Relaxed structures from a DFT study of the reaction O-H* + SiH(NMe2)3 → O-Si(NMe2)3* + H2 (first ligand exchange) on amorphous SiO2 with 4.1 OH per nm²

They can include metastable forms, forms that only their symmetry keeps from distorting, and reference structures, such as a clean host or a free molecule. Many lattices were held, and may come from another functional. Learned potentials proposed many of the starting structures, and made any amorphous part.

A slab (6 C, 31 H, 3 N, 60 O and 30 Si atoms), relaxed in r2SCAN+rVV10 with the first 34 atoms held:
130
Lattice="12.0481 0 0 -0.1842 12.0409 0 0 0 27.5" pbc="T T F"
H 6.495 8.504 6
H 1.397 2.37 6.221
H 5.891 4.253 6.189
H 11.44 11.547 6.236
O 0.269 11.59 6.618
O 0.771 2.226 6.933
O 8.161 3.645 7.092
H 10.634 4.226 7.212
Si 6.606 3.958 7.436
Si 6.571 8.685 7.449
Si 0.771 0.764 7.654
O 7.192 10.182 7.744
H 2.94 4.14 7.884
Si 9.444 3.98 8.027
O 5.941 2.668 8.148
O 7.549 7.546 8.092
O 5.076 8.57 8.086
O 2.237 0.405 8.21
O 6.488 5.182 8.481
O 9.145 0.083 8.704
O 11.695 0.874 8.784
O 9.067 5.368 8.81
O 3.884 10.753 8.875
O 9.703 2.679 8.951
Si 7.654 6.183 8.968
Si 7.948 10.878 9
Si 3.326 0.06 9.346
Si 10.2 1.178 9.301
Si 4.285 9.267 9.312
O 8.806 9.659 9.647
O 2.968 8.441 9.835
O 6.863 11.426 10.101
O 5.329 9.28 10.562
O 2.308 11.819 10.685
Si 3.02 4.295 9.333
O 3.016 5.893 9.462
O 4.473 1.163 9.662
Si 5.372 2.513 9.674
O 4.391 3.747 9.992
O 1.814 3.604 10.172
O 7.316 6.416 10.535
Si 2.856 7.02 10.575
O 6.535 2.612 10.819
O 10.353 1.086 10.903
Si 9.205 9.464 11.208
O 1.415 6.792 11.289
O 10.7 9.977 11.461
O 11.732 3.265 11.559
O 4.14 7.028 11.581
Si 1.298 3.315 11.683
O 9.01 7.948 11.705
Si 7.118 11.483 11.705
O 9.055 3.169 11.784
Si 10.462 2.342 11.931
Si 4.967 8.401 11.911
O 7.979 0.85 12.048
Si 7.622 2.423 12.017
Si 7.657 7.083 11.96
Si 2.011 0.286 12.139
O 8.182 10.345 12.098
O 1.964 1.922 12.228
O 0.329 11.804 12.361
O 6.415 8.005 12.487
O 1.669 4.58 12.67
O 5.874 11.324 12.73
Si 1.166 6.135 12.756
Si 11.43 10.575 12.773
O 3.976 9.254 12.856
O 7.927 6.049 13.168
O 11.691 6.189 13.336
O 0.274 9.335 13.31
O 2.769 11.618 13.257
O 10.743 1.807 13.421
O 7.158 2.749 13.534
O 1.956 7.172 13.743
O 10.326 11.191 13.805
Si 3.382 10.282 13.955
Si 1.174 8.482 14.356
Si 5.976 11.277 14.38
Si 10.356 0.644 14.487
H 8.032 10.382 14.491
Si 8.211 6.488 14.722
O 9.657 7.259 14.724
Si 11.153 6.683 14.811
O 8.813 0.963 14.867
Si 7.438 1.85 14.888
O 2.295 9.508 14.89
O 7.146 10.246 14.854
O 4.585 10.694 14.937
O 6.282 0.721 14.97
H 1.914 1.504 15.06
H 3.689 1.558 15.141
H 6.992 8.346 15.136
O 7.06 7.403 15.359
O 0.11 7.832 15.4
O 8.359 5.148 15.638
O 11.35 0.581 15.734
C 2.775 1.397 15.725
H 0.722 3.528 15.733
H 11.788 4.752 15.813
O 11.069 5.412 15.828
H 9.29 4.991 15.886
H 2.789 0.359 16.09
H 7.575 3.722 16.052
O 7.336 2.779 16.186
H 11.592 1.287 16.39
H 2.748 5.368 16.43
N 2.688 2.348 16.816
H 4.761 2.552 17.137
Si 1.258 3.199 17.107
H 1.798 6.604 17.281
H 10.518 3.613 17.393
C 2.367 5.673 17.41
C 3.842 2.342 17.698
H 9.945 1.988 17.807
N 0 2.218 17.801
C 10.704 2.747 18.033
N 1.535 4.627 17.983
H 3.237 5.889 18.046
H 3.971 1.365 18.189
H 1.334 0.746 18.479
H 3.725 3.104 18.472
H 11.669 0.308 18.599
C 0.339 1.128 18.713
H 10.562 3.066 19.073
H 0.231 5.826 19.141
C 0.933 4.986 19.248
H 0.391 4.138 19.669
H 0.323 1.453 19.763
H 1.702 5.284 19.975

A slab (6 C, 31 H, 3 N, 60 O and 30 Si atoms), relaxed in r2SCAN+rVV10 with the first 34 atoms held:
130
Lattice="12.0481 0 0 -0.1842 12.0409 0 0 0 27.5" pbc="T T F"
H 6.495 8.504 6
H 1.397 2.37 6.221
H 5.891 4.253 6.189
H 11.44 11.547 6.236
O 0.269 11.59 6.618
O 0.771 2.226 6.933
O 8.161 3.645 7.092
H 10.634 4.226 7.212
Si 6.606 3.958 7.436
Si 6.571 8.685 7.449
Si 0.771 0.764 7.654
O 7.192 10.182 7.744
H 2.94 4.14 7.884
Si 9.444 3.98 8.027
O 5.941 2.668 8.148
O 7.549 7.546 8.092
O 5.076 8.57 8.086
O 2.237 0.405 8.21
O 6.488 5.182 8.481
O 9.145 0.083 8.704
O 11.695 0.874 8.784
O 9.067 5.368 8.81
O 3.884 10.753 8.875
O 9.703 2.679 8.951
Si 7.654 6.183 8.968
Si 7.948 10.878 9
Si 3.326 0.06 9.346
Si 10.2 1.178 9.301
Si 4.285 9.267 9.312
O 8.806 9.659 9.647
O 2.968 8.441 9.835
O 6.863 11.426 10.101
O 5.329 9.28 10.562
O 2.308 11.819 10.685
Si 3.002 4.289 9.326
O 2.962 5.881 9.483
O 4.469 1.167 9.66
Si 5.358 2.521 9.666
O 4.377 3.755 9.988
O 1.795 3.541 10.114
O 7.343 6.408 10.549
Si 2.829 7.027 10.583
O 6.526 2.628 10.798
O 10.353 1.079 10.899
Si 9.197 9.484 11.221
O 1.385 6.83 11.302
O 10.675 10.015 11.537
Si 1.302 3.303 11.641
O 11.731 3.278 11.552
O 4.125 7.026 11.576
O 9.049 3.168 11.735
O 9.008 7.969 11.721
Si 7.1 11.493 11.703
Si 10.459 2.349 11.904
Si 4.957 8.397 11.908
O 7.951 0.866 12.049
Si 7.612 2.441 11.989
Si 7.666 7.088 11.978
Si 2.012 0.275 12.145
O 8.17 10.365 12.106
O 1.947 1.911 12.21
O 0.343 11.769 12.406
O 6.404 7.992 12.485
O 1.737 4.587 12.567
O 5.846 11.327 12.711
Si 1.199 6.12 12.76
O 3.97 9.256 12.851
Si 11.419 10.576 12.86
O 7.965 6.099 13.222
O 2.782 11.63 13.269
O 10.736 1.797 13.383
O 11.765 6.078 13.426
O 0.205 9.302 13.41
O 7.144 2.813 13.495
O 1.99 7.18 13.723
H 9.561 4.246 13.825
O 10.371 11.233 13.94
Si 3.38 10.279 13.958
H 10.12 4.03 14.267
Si 1.182 8.447 14.39
Si 5.948 11.318 14.361
Si 10.314 0.72 14.512
H 2.491 3.188 14.512
H 8.057 10.573 14.558
H 0.73 3.132 14.686
O 8.748 1.006 14.821
Si 7.375 1.9 14.847
Si 8.25 6.55 14.779
O 6.21 0.782 14.901
Si 11.291 6.511 14.946
O 9.788 7.071 14.857
O 2.293 9.505 14.889
O 7.165 10.352 14.857
O 4.588 10.687 14.936
H 7.143 8.542 15.074
C 1.677 3.039 15.226
O 7.198 7.609 15.343
O 0.204 7.732 15.473
H 1.748 2.007 15.607
O 11.222 0.882 15.826
O 8.148 5.256 15.776
H 7.371 3.776 16.035
H 9.026 4.897 15.964
O 11.363 5.244 15.95
O 7.264 2.811 16.154
H 3.842 4.373 16.241
H 11.304 1.76 16.265
N 1.764 4.019 16.298
C 3.076 3.992 16.928
Si 0.338 4.542 17.067
H 3.365 2.966 17.203
H 2.149 6.677 17.156
N 11.486 3.163 17.62
H 9.607 4.138 17.648
H 9.517 2.369 17.687
H 3.086 4.599 17.833
C 10.086 3.238 18.037
H 1.212 2.12 18.082
C 1.64 6.749 18.118
H 1.09 7.701 18.135
N 0.751 5.616 18.319
H 11.769 1.229 18.418
C 0.19 2.218 18.454
H 2.404 6.784 18.907
H 9.993 3.277 19.132
H 0.231 2.539 19.505
C 0.046 5.682 19.584
H 11.462 4.805 19.724
H 11.456 6.576 19.652
H 0.758 5.72 20.421

A slab (6 C, 31 H, 3 N, 60 O and 30 Si atoms), relaxed in r2SCAN+rVV10 with the first 34 atoms held:
130
Lattice="12.0481 0 0 -0.1842 12.0409 0 0 0 27.5" pbc="T T F"
H 6.495 8.504 6
H 1.397 2.37 6.221
H 5.891 4.253 6.189
H 11.44 11.547 6.235
O 0.269 11.591 6.618
O 0.771 2.226 6.933
O 8.161 3.645 7.092
H 10.633 4.226 7.212
Si 6.606 3.958 7.436
Si 6.571 8.685 7.449
Si 0.771 0.764 7.654
O 7.192 10.182 7.743
H 2.94 4.14 7.884
Si 9.444 3.98 8.027
O 5.941 2.668 8.148
O 7.549 7.546 8.092
O 5.076 8.57 8.086
O 2.237 0.405 8.21
O 6.488 5.182 8.481
O 9.145 0.083 8.704
O 11.695 0.874 8.784
O 9.067 5.368 8.81
O 3.884 10.753 8.875
O 9.703 2.679 8.951
Si 7.654 6.183 8.968
Si 7.948 10.878 9
Si 3.326 0.06 9.347
Si 10.2 1.178 9.301
Si 4.285 9.267 9.312
O 8.806 9.659 9.647
O 2.968 8.441 9.835
O 6.863 11.426 10.101
O 5.329 9.28 10.562
O 2.308 11.819 10.685
Si 3.007 4.287 9.33
O 2.974 5.882 9.471
O 4.47 1.167 9.664
Si 5.366 2.52 9.67
O 4.382 3.753 9.989
O 1.805 3.556 10.142
O 7.318 6.415 10.535
Si 2.839 7.022 10.575
O 6.534 2.635 10.803
O 10.355 1.093 10.905
Si 9.194 9.478 11.22
O 1.396 6.816 11.292
O 10.672 10.015 11.526
O 11.735 3.264 11.566
O 4.135 7.018 11.569
Si 1.301 3.301 11.664
O 9.006 7.958 11.704
Si 7.105 11.492 11.707
O 9.052 3.175 11.797
Si 10.459 2.347 11.939
Si 4.967 8.387 11.903
O 7.966 0.864 12.02
Si 7.611 2.435 12.005
Si 7.662 7.08 11.96
Si 2.016 0.274 12.139
O 8.166 10.355 12.108
O 1.965 1.912 12.232
O 0.343 11.786 12.395
O 6.412 7.993 12.486
O 1.707 4.583 12.609
Si 1.171 6.124 12.749
O 5.863 11.341 12.737
Si 11.422 10.585 12.841
O 3.981 9.232 12.857
O 7.933 6.043 13.163
O 2.791 11.6 13.24
O 10.744 1.818 13.432
O 11.715 6.138 13.365
O 0.231 9.315 13.37
O 7.107 2.757 13.51
O 1.969 7.164 13.73
Si 3.383 10.259 13.949
O 10.394 11.238 13.929
H 3.488 4.396 14.448
Si 1.172 8.449 14.371
Si 5.95 11.297 14.389
Si 10.308 0.714 14.537
H 8.029 10.486 14.595
H 1.963 1.424 14.709
Si 8.244 6.476 14.714
O 9.696 7.227 14.698
O 8.718 0.919 14.767
Si 7.382 1.855 14.863
Si 11.179 6.617 14.851
O 2.29 9.493 14.884
O 7.129 10.286 14.881
O 4.572 10.678 14.942
O 6.2 0.751 14.973
H 1.297 3.683 15.069
H 7.034 8.348 15.122
H 4.982 3.799 15.194
C 4.11 4.448 15.343
H 4.474 5.48 15.45
O 7.106 7.408 15.356
O 0.154 7.761 15.436
O 8.378 5.135 15.63
C 2.133 0.959 15.681
H 1.516 11.993 15.667
H 3.217 0.871 15.834
O 11.045 0.901 15.94
H 9.307 4.984 15.904
O 11.043 5.371 15.866
H 7.605 3.719 16.027
H 11.93 1.305 16.156
O 7.323 2.786 16.161
H 11.796 4.994 16.42
Si 1.756 3.468 16.459
N 3.35 4.039 16.516
N 1.482 1.762 16.721
H 5.002 3.363 17.648
N 0.755 4.332 17.598
H 2.028 6.01 17.618
C 4.136 4.03 17.739
H 11.349 2.82 17.866
C 1.708 1.163 18.038
H 4.511 5.036 17.975
H 1.203 0.193 18.094
H 2.779 0.999 18.226
C 1.229 5.571 18.218
H 0.409 6.295 18.284
C 11.703 3.73 18.353
H 10.863 4.432 18.411
H 3.528 3.692 18.584
H 1.31 1.8 18.829
H 1.61 5.393 19.232
H -0.044 3.49 19.381

A slab (6 C, 31 H, 3 N, 60 O and 30 Si atoms), relaxed in r2SCAN+rVV10 with the first 34 atoms held:
130
Lattice="12.0481 0 0 -0.1842 12.0409 0 0 0 27.5" pbc="T T F"
H 6.495 8.504 6
H 1.397 2.37 6.221
H 5.891 4.253 6.189
H 11.44 11.547 6.235
O 0.269 11.591 6.618
O 0.771 2.226 6.933
O 8.161 3.645 7.092
H 10.633 4.226 7.212
Si 6.606 3.958 7.436
Si 6.571 8.685 7.449
Si 0.771 0.764 7.654
O 7.192 10.182 7.743
H 2.94 4.14 7.884
Si 9.444 3.98 8.027
O 5.941 2.668 8.148
O 7.549 7.546 8.092
O 5.076 8.57 8.086
O 2.237 0.405 8.21
O 6.488 5.182 8.481
O 9.145 0.083 8.704
O 11.695 0.874 8.784
O 9.067 5.368 8.81
O 3.884 10.753 8.875
O 9.703 2.679 8.951
Si 7.654 6.183 8.968
Si 7.948 10.878 9
Si 3.326 0.06 9.347
Si 10.2 1.178 9.301
Si 4.285 9.267 9.312
O 8.806 9.659 9.647
O 2.968 8.441 9.835
O 6.863 11.426 10.101
O 5.329 9.28 10.562
O 2.308 11.819 10.685
Si 3.008 4.294 9.334
O 2.983 5.89 9.471
O 4.471 1.168 9.665
Si 5.367 2.521 9.67
O 4.384 3.754 9.988
O 1.809 3.582 10.169
O 7.321 6.416 10.535
Si 2.839 7.023 10.583
O 6.54 2.643 10.799
O 10.368 1.098 10.904
Si 9.201 9.479 11.215
O 1.402 6.796 11.309
O 10.687 10.012 11.49
O 11.746 3.266 11.594
O 4.135 7.025 11.576
Si 1.313 3.314 11.692
O 9.014 7.959 11.7
Si 7.117 11.496 11.706
O 9.065 3.177 11.804
Si 10.469 2.343 11.948
Si 4.973 8.391 11.905
O 7.983 0.87 11.995
Si 7.621 2.439 11.997
Si 7.669 7.084 11.957
Si 2.025 0.285 12.138
O 8.18 10.36 12.107
O 1.981 1.92 12.242
O 0.348 11.802 12.384
O 6.421 8 12.481
O 1.713 4.582 12.659
O 5.882 11.361 12.747
Si 1.18 6.125 12.78
Si 11.441 10.58 12.801
O 3.995 9.246 12.859
O 7.94 6.051 13.164
O 2.802 11.616 13.238
O 0.275 9.321 13.311
O 10.746 1.796 13.438
O 11.732 6.142 13.421
O 7.112 2.747 13.504
O 1.982 7.186 13.735
Si 3.398 10.278 13.946
O 10.399 11.2 13.892
Si 1.189 8.48 14.354
Si 5.963 11.314 14.4
Si 10.297 0.664 14.51
H 8.034 10.486 14.606
O 8.707 0.867 14.721
Si 8.251 6.509 14.709
O 9.695 7.28 14.677
H 1.958 1.325 14.812
Si 7.405 1.849 14.854
Si 11.178 6.682 14.881
O 2.302 9.52 14.88
O 7.132 10.292 14.892
O 4.581 10.696 14.945
O 6.206 0.766 14.995
H 7.035 8.378 15.119
H 0.767 3.433 15.255
H 3.509 5.566 15.309
O 7.106 7.436 15.344
O 0.155 7.841 15.429
O 8.4 5.176 15.633
H 4.662 3.335 15.705
H 1.418 11.856 15.681
C 2.084 0.798 15.76
H 3.159 0.638 15.917
O 10.994 0.807 15.94
H 9.326 5.076 15.948
H 7.685 3.725 15.996
O 11.019 5.506 15.965
O 7.439 2.784 16.147
H 11.89 1.138 16.196
C 3.051 5.457 16.301
H 2.072 5.946 16.273
Si 1.415 3.288 16.587
H 11.695 5.093 16.596
C 4.203 3.369 16.703
N 2.925 4.061 16.69
N 1.468 1.579 16.828
H 10.681 2.955 17.033
H 3.675 6.008 17.018
H 4.091 2.344 17.059
H 4.908 3.878 17.371
N 0.316 4.049 17.714
C 11.064 3.406 17.95
C 1.644 0.981 18.147
H 1.127 0.016 18.195
H 10.34 4.151 18.298
H 2.704 0.809 18.38
H 11.133 2.616 18.709
H 1.801 5.135 18.739
H 1.225 1.633 18.916
C 0.806 4.724 18.915
H 0.126 5.54 19.186
H 0.865 4.036 19.769

A slab (6 C, 31 H, 3 N, 60 O and 30 Si atoms), relaxed in r2SCAN+rVV10 with the first 34 atoms held:
130
Lattice="12.0481 0 0 -0.1842 12.0409 0 0 0 27.5" pbc="T T F"
H 6.495 8.504 6
H 1.397 2.37 6.221
H 5.891 4.253 6.189
H 11.44 11.547 6.235
O 0.269 11.591 6.618
O 0.771 2.226 6.933
O 8.161 3.645 7.092
H 10.633 4.226 7.212
Si 6.606 3.958 7.436
Si 6.571 8.685 7.449
Si 0.771 0.764 7.654
O 7.192 10.182 7.743
H 2.94 4.14 7.884
Si 9.444 3.98 8.027
O 5.941 2.668 8.148
O 7.549 7.546 8.092
O 5.076 8.57 8.086
O 2.237 0.405 8.21
O 6.488 5.182 8.481
O 9.145 0.083 8.704
O 11.695 0.874 8.784
O 9.067 5.368 8.81
O 3.884 10.753 8.875
O 9.703 2.679 8.951
Si 7.654 6.183 8.968
Si 7.948 10.878 9
Si 3.326 0.06 9.347
Si 10.2 1.178 9.301
Si 4.285 9.267 9.312
O 8.806 9.659 9.647
O 2.968 8.441 9.835
O 6.863 11.426 10.101
O 5.329 9.28 10.562
O 2.308 11.819 10.685
Si 3.021 4.296 9.329
O 3.032 5.894 9.451
O 4.474 1.163 9.663
Si 5.37 2.514 9.672
O 4.387 3.745 9.992
O 1.811 3.602 10.161
O 7.318 6.418 10.536
Si 2.853 7.017 10.566
O 6.531 2.624 10.816
O 10.365 1.101 10.902
Si 9.199 9.47 11.212
O 1.402 6.77 11.254
O 10.69 9.994 11.472
O 11.737 3.286 11.567
O 4.129 7.031 11.583
Si 1.306 3.322 11.678
O 9.006 7.955 11.708
Si 7.117 11.492 11.706
O 9.051 3.185 11.779
Si 10.46 2.366 11.919
Si 4.965 8.4 11.91
O 7.991 0.861 12.012
Si 7.621 2.429 12.008
Si 7.66 7.079 11.965
Si 2.013 0.29 12.138
O 8.178 10.352 12.104
O 1.958 1.924 12.225
O 0.337 11.793 12.373
O 6.409 7.993 12.492
O 1.709 4.583 12.653
Si 1.178 6.132 12.736
O 5.88 11.354 12.743
O 3.982 9.271 12.849
Si 11.431 10.57 12.786
O 7.945 6.042 13.165
O 0.242 9.318 13.333
O 2.773 11.64 13.268
O 10.727 1.818 13.409
O 11.726 6.152 13.354
O 7.147 2.732 13.528
O 1.976 7.21 13.672
O 10.361 11.194 13.847
Si 3.379 10.289 13.951
Si 1.179 8.47 14.348
Si 5.963 11.291 14.396
Si 10.314 0.66 14.46
H 8.024 10.434 14.576
Si 8.275 6.455 14.718
O 9.724 7.21 14.712
O 8.748 0.86 14.777
H 3.413 5.344 14.802
Si 7.43 1.827 14.878
Si 11.213 6.608 14.856
O 2.286 9.517 14.877
O 7.123 10.255 14.876
O 4.573 10.695 14.942
O 6.238 0.737 14.998
H 7.035 8.303 15.139
H 4.837 3.43 15.357
O 7.131 7.367 15.378
O 0.178 7.772 15.42
H 1.048 2.708 15.508
O 8.439 5.105 15.616
H 2.095 0.5 15.801
O 11.193 0.798 15.807
H 11.953 1.396 15.782
C 3.087 5.382 15.85
H 9.374 4.971 15.885
O 11.123 5.35 15.855
H 2.066 5.771 15.875
H 7.702 3.688 16.033
O 7.455 2.747 16.18
C 4.494 3.506 16.399
H 11.852 4.938 16.45
H 3.732 6.107 16.367
N 3.159 4.076 16.475
H 4.523 2.508 16.839
Si 1.781 3.123 16.752
H 3.446 0.149 16.885
C 2.38 0.416 16.854
H 5.212 4.137 16.938
H 1.622 11.631 17.293
H 11.095 2.725 17.356
N 2.111 1.661 17.552
N 0.617 4.132 17.602
C 11.475 3.425 18.103
H 10.684 4.149 18.325
H 2.021 5.565 18.262
C 1.064 5.142 18.566
H 0.324 5.949 18.626
C 2.517 1.638 18.944
H 11.698 2.861 19.018
H 3.595 1.448 19.054
H 2.298 2.596 19.424
H 1.98 0.853 19.492
H 1.179 4.716 19.572

A slab (6 C, 31 H, 3 N, 60 O and 30 Si atoms), relaxed in r2SCAN+rVV10 with the first 34 atoms held:
130
Lattice="12.0481 0 0 -0.1842 12.0409 0 0 0 27.5" pbc="T T F"
H 6.495 8.504 6
H 1.397 2.37 6.221
H 5.891 4.253 6.189
H 11.44 11.547 6.236
O 0.269 11.59 6.618
O 0.771 2.226 6.933
O 8.161 3.645 7.092
H 10.634 4.226 7.212
Si 6.606 3.958 7.436
Si 6.571 8.685 7.449
Si 0.771 0.764 7.654
O 7.192 10.182 7.744
H 2.94 4.14 7.884
Si 9.444 3.98 8.027
O 5.941 2.668 8.148
O 7.549 7.546 8.092
O 5.076 8.57 8.086
O 2.237 0.405 8.21
O 6.488 5.182 8.481
O 9.145 0.083 8.704
O 11.695 0.874 8.784
O 9.067 5.368 8.81
O 3.884 10.753 8.875
O 9.703 2.679 8.951
Si 7.654 6.183 8.968
Si 7.948 10.878 9
Si 3.326 0.06 9.346
Si 10.2 1.178 9.301
Si 4.285 9.267 9.312
O 8.806 9.659 9.647
O 2.968 8.441 9.835
O 6.863 11.426 10.101
O 5.329 9.28 10.562
O 2.308 11.819 10.685
Si 3.007 4.288 9.329
O 2.976 5.883 9.472
O 4.47 1.167 9.664
Si 5.365 2.52 9.67
O 4.381 3.752 9.99
O 1.804 3.559 10.141
O 7.318 6.415 10.534
Si 2.839 7.022 10.576
O 6.533 2.635 10.804
O 10.355 1.093 10.905
Si 9.193 9.477 11.22
O 1.395 6.819 11.291
O 10.671 10.015 11.524
O 11.733 3.265 11.563
O 4.133 7.019 11.571
Si 1.299 3.304 11.662
O 9.005 7.957 11.705
Si 7.105 11.492 11.707
O 9.051 3.175 11.796
Si 10.457 2.348 11.937
Si 4.966 8.389 11.904
O 7.966 0.864 12.019
Si 7.611 2.435 12.005
Si 7.66 7.08 11.96
Si 2.014 0.276 12.138
O 8.165 10.354 12.109
O 1.963 1.915 12.229
O 0.339 11.789 12.389
O 6.412 7.994 12.486
O 1.702 4.586 12.608
Si 1.166 6.127 12.748
O 5.862 11.343 12.736
Si 11.422 10.587 12.838
O 3.979 9.235 12.857
O 7.928 6.042 13.163
O 2.786 11.602 13.241
O 10.744 1.821 13.431
O 11.708 6.146 13.359
O 0.234 9.318 13.366
O 7.109 2.758 13.51
O 1.965 7.164 13.731
Si 3.38 10.262 13.95
O 10.394 11.239 13.927
Si 1.17 8.451 14.37
Si 5.949 11.3 14.389
Si 10.309 0.715 14.536
H 3.473 4.479 14.468
H 8.027 10.488 14.6
H 1.964 1.448 14.709
Si 8.236 6.481 14.714
O 9.688 7.236 14.693
O 8.719 0.92 14.767
Si 11.17 6.625 14.844
Si 7.383 1.857 14.864
O 2.288 9.495 14.885
O 7.125 10.287 14.882
O 4.569 10.683 14.941
O 6.201 0.753 14.972
H 1.289 3.707 15.071
H 7.026 8.353 15.12
H 4.96 3.843 15.196
C 4.098 4.501 15.362
O 7.096 7.412 15.353
O 0.147 7.766 15.433
H 4.477 5.525 15.493
O 8.374 5.144 15.634
C 2.131 0.979 15.68
H 1.508 12.015 15.663
H 3.215 0.883 15.832
O 11.05 0.9 15.937
H 9.306 4.995 15.903
O 11.034 5.376 15.856
H 7.607 3.722 16.027
H 11.931 1.313 16.153
O 7.329 2.789 16.161
H 11.785 5.005 16.419
Si 1.745 3.49 16.461
N 3.334 4.076 16.528
N 1.485 1.783 16.722
H 4.977 3.352 17.646
N 0.728 4.339 17.599
C 4.124 4.035 17.747
H 2.007 6.01 17.679
H 11.316 2.823 17.811
C 1.712 1.186 18.04
H 4.52 5.031 17.992
H 1.205 0.217 18.1
H 2.782 1.023 18.23
C 1.19 5.567 18.249
C 11.661 3.724 18.321
H 0.371 6.294 18.305
H 10.82 4.427 18.375
H 3.513 3.701 18.592
H 1.315 1.826 18.829
H 1.542 5.37 19.271
H 11.941 3.466 19.351

A slab (6 C, 29 H, 3 N, 60 O and 30 Si atoms), relaxed in r2SCAN+rVV10 with the first 34 atoms held:
128
Lattice="12.0481 0 0 -0.1842 12.0409 0 0 0 27.5" pbc="T T F"
H 6.495 8.504 6
H 1.397 2.37 6.221
H 5.891 4.253 6.189
H 11.44 11.547 6.235
O 0.269 11.591 6.618
O 0.771 2.226 6.933
O 8.161 3.645 7.092
H 10.633 4.226 7.212
Si 6.606 3.958 7.436
Si 6.571 8.685 7.449
Si 0.771 0.764 7.654
O 7.192 10.182 7.743
H 2.94 4.14 7.884
Si 9.444 3.98 8.027
O 5.941 2.668 8.148
O 7.549 7.546 8.092
O 5.076 8.57 8.086
O 2.237 0.405 8.21
O 6.488 5.182 8.481
O 9.145 0.083 8.704
O 11.695 0.874 8.784
O 9.067 5.368 8.81
O 3.884 10.753 8.875
O 9.703 2.679 8.951
Si 7.654 6.183 8.968
Si 7.948 10.878 9
Si 3.326 0.06 9.347
Si 10.2 1.178 9.301
Si 4.285 9.267 9.312
O 8.806 9.659 9.647
O 2.968 8.441 9.835
O 6.863 11.426 10.101
O 5.329 9.28 10.562
O 2.308 11.819 10.685
Si 3.017 4.291 9.325
O 2.993 5.886 9.464
O 4.468 1.167 9.66
Si 5.364 2.517 9.668
O 4.389 3.755 9.989
O 1.813 3.555 10.129
O 7.319 6.414 10.537
Si 2.841 7.02 10.572
O 6.526 2.618 10.808
O 10.353 1.098 10.901
Si 9.192 9.474 11.22
O 1.392 6.794 11.273
O 11.734 3.288 11.532
O 10.673 9.997 11.534
Si 1.305 3.302 11.647
O 4.128 7.026 11.575
O 9.037 3.195 11.745
O 8.999 7.958 11.708
Si 7.106 11.496 11.706
Si 10.448 2.383 11.892
Si 4.961 8.395 11.908
O 7.971 0.866 12.041
Si 7.613 2.44 12.002
Si 7.657 7.077 11.967
Si 2.006 0.27 12.144
O 8.169 10.36 12.107
O 1.939 1.906 12.222
O 0.333 11.769 12.39
O 6.406 7.991 12.489
O 1.728 4.569 12.602
Si 1.182 6.109 12.737
O 5.857 11.341 12.725
O 3.974 9.256 12.85
Si 11.413 10.574 12.85
O 7.947 6.048 13.171
O 2.756 11.613 13.278
O 10.708 1.86 13.386
O 11.737 6.081 13.368
O 0.193 9.312 13.432
O 7.141 2.777 13.513
O 1.972 7.169 13.698
O 10.366 11.261 13.91
Si 3.369 10.263 13.961
Si 1.164 8.422 14.39
Si 5.948 11.299 14.377
Si 10.309 0.745 14.481
H 8.024 10.461 14.522
H 0.848 2.675 14.655
Si 8.272 6.467 14.726
O 9.746 7.169 14.732
O 8.759 0.99 14.849
O 6.228 0.753 14.947
Si 7.381 1.884 14.876
Si 11.216 6.513 14.877
O 2.289 9.47 14.888
O 7.136 10.295 14.864
O 4.57 10.689 14.94
H 7.069 8.356 15.118
H 1.833 4.013 15.275
O 7.152 7.421 15.364
C 1.382 3.048 15.529
O 0.187 7.675 15.452
O 8.375 5.12 15.638
O 11.27 0.964 15.74
H 2.197 2.353 15.775
H 9.31 4.958 15.894
O 11.07 5.247 15.853
H 7.556 3.743 16.043
H 11.645 4.409 16.122
H 1.035 11.648 16.069
O 7.274 2.809 16.172
N 0.442 3.225 16.653
Si 11.714 1.699 17.131
C 1.294 11.623 17.128
H 2.38 11.773 17.218
H 1.485 4.856 17.496
H 1.068 10.615 17.504
C 1.155 3.852 17.784
N 0.734 0.593 17.858
H 10.377 4.165 17.944
H 2.037 3.267 18.075
N 10.45 2.072 18.189
H 8.802 3.384 18.152
H 8.675 0.947 18.413
C 9.852 3.365 18.466
H 10.182 0.019 18.572
H 0.494 3.943 18.648
C 9.704 0.977 18.793
C 1.037 0.607 19.276
H 2.099 0.824 19.46
H 9.884 3.584 19.543
H 0.632 11.673 19.733
H 0.439 1.364 19.788
H 9.66 1.089 19.886
